Relaxed structures from a DFT study of the aqueous oxidation of the Ge-Si bond of GeH2(SiH3)-SiH3 (a cluster model of SiGe) by HO2⁻; 1 further explicit water, multistep oxidation

They can include metastable forms and fragments. Learned potentials proposed many of the starting structures.

The reactants' complex (1 Ge, 11 H, 3 O and 2 Si atoms, charge -1, singlet), relaxed in B3LYP-D4 in a continuum of water:
17
pbc="F F F"
Si -1.828 -1.262 -0.507
Ge -0.31 -0.978 1.316
Si -0.086 1.318 1.941
O 2.394 -0.84 -1.55
O 2.455 0.538 -1.032
O 0.658 1.762 -2.38
H -3.191 -0.825 -0.106
H -1.397 -0.443 -1.67
H -1.894 -2.686 -0.931
H -0.813 -1.793 2.529
H 1.069 -1.562 0.932
H 0.061 2.177 0.74
H -1.299 1.751 2.684
H 1.097 1.516 2.819
H -0.189 1.384 -2.104
H 1.906 -1.312 -0.854
H 1.369 1.256 -1.827

The products' complex (1 Ge, 11 H, 3 O and 2 Si atoms, charge -1, singlet), relaxed in B3LYP-D4 in a continuum of water:
17
pbc="F F F"
Si 0.752 0.599 1.794
Ge -0.919 1.967 0.752
Si -0.319 -2.343 -0.759
O -0.541 -0.89 -1.405
O 1.414 0.656 -2.211
O -2.003 0.942 -0.28
H 1.871 0.319 0.86
H 0.152 -0.688 2.227
H 1.298 1.298 2.988
H -0.299 3.073 -0.136
H -1.872 2.621 1.775
H -1.24 -2.62 0.391
H -0.542 -3.463 -1.731
H 1.067 -2.549 -0.226
H 1.959 0.824 -1.429
H -1.462 0.211 -0.726
H 0.681 0.043 -1.885

An intermediate (1 Ge, 11 H, 3 O and 2 Si atoms, charge -1, singlet), relaxed in B3LYP-D4 in a continuum of water:
17
pbc="F F F"
Si -1.312 -3.006 1.531
Ge -1.274 -0.599 1.612
Si -0.079 0.588 -0.341
O 0.725 1.598 -1.678
O 1.301 0.74 -2.705
O 2.855 3.074 -0.868
H 0.07 -3.574 1.514
H -2.017 -3.689 2.659
H -1.97 -3.5 0.283
H -2.8 -0.273 1.826
H -0.724 -0.346 3.066
H -0.366 1.92 0.274
H -1.018 -0.057 -1.302
H 1.176 -0.15 -0.025
H 0.626 0.772 -3.406
H 2.746 3.946 -1.273
H 2.062 2.558 -1.166

An intermediate (1 Ge, 11 H, 3 O and 2 Si atoms, charge -1, singlet), relaxed in B3LYP-D4 in a continuum of water:
17
pbc="F F F"
Si 2.096 0.571 -0.573
Ge 0.351 -0.061 -2.137
Si -1.884 0.994 1.474
O -1.64 -0.585 0.914
O -2.3 -0.713 -0.377
O 0.447 -2.438 1.236
H 1.624 1.592 0.416
H 2.516 -0.592 0.278
H 3.391 1.121 -1.09
H 1.282 -0.983 -3.043
H 0.474 1.241 -3.048
H -3.333 1.234 1.657
H -1.16 0.988 2.763
H -1.315 1.969 0.52
H -1.516 -0.575 -1.023
H 1.241 -1.976 0.923
H -0.273 -1.785 1.11
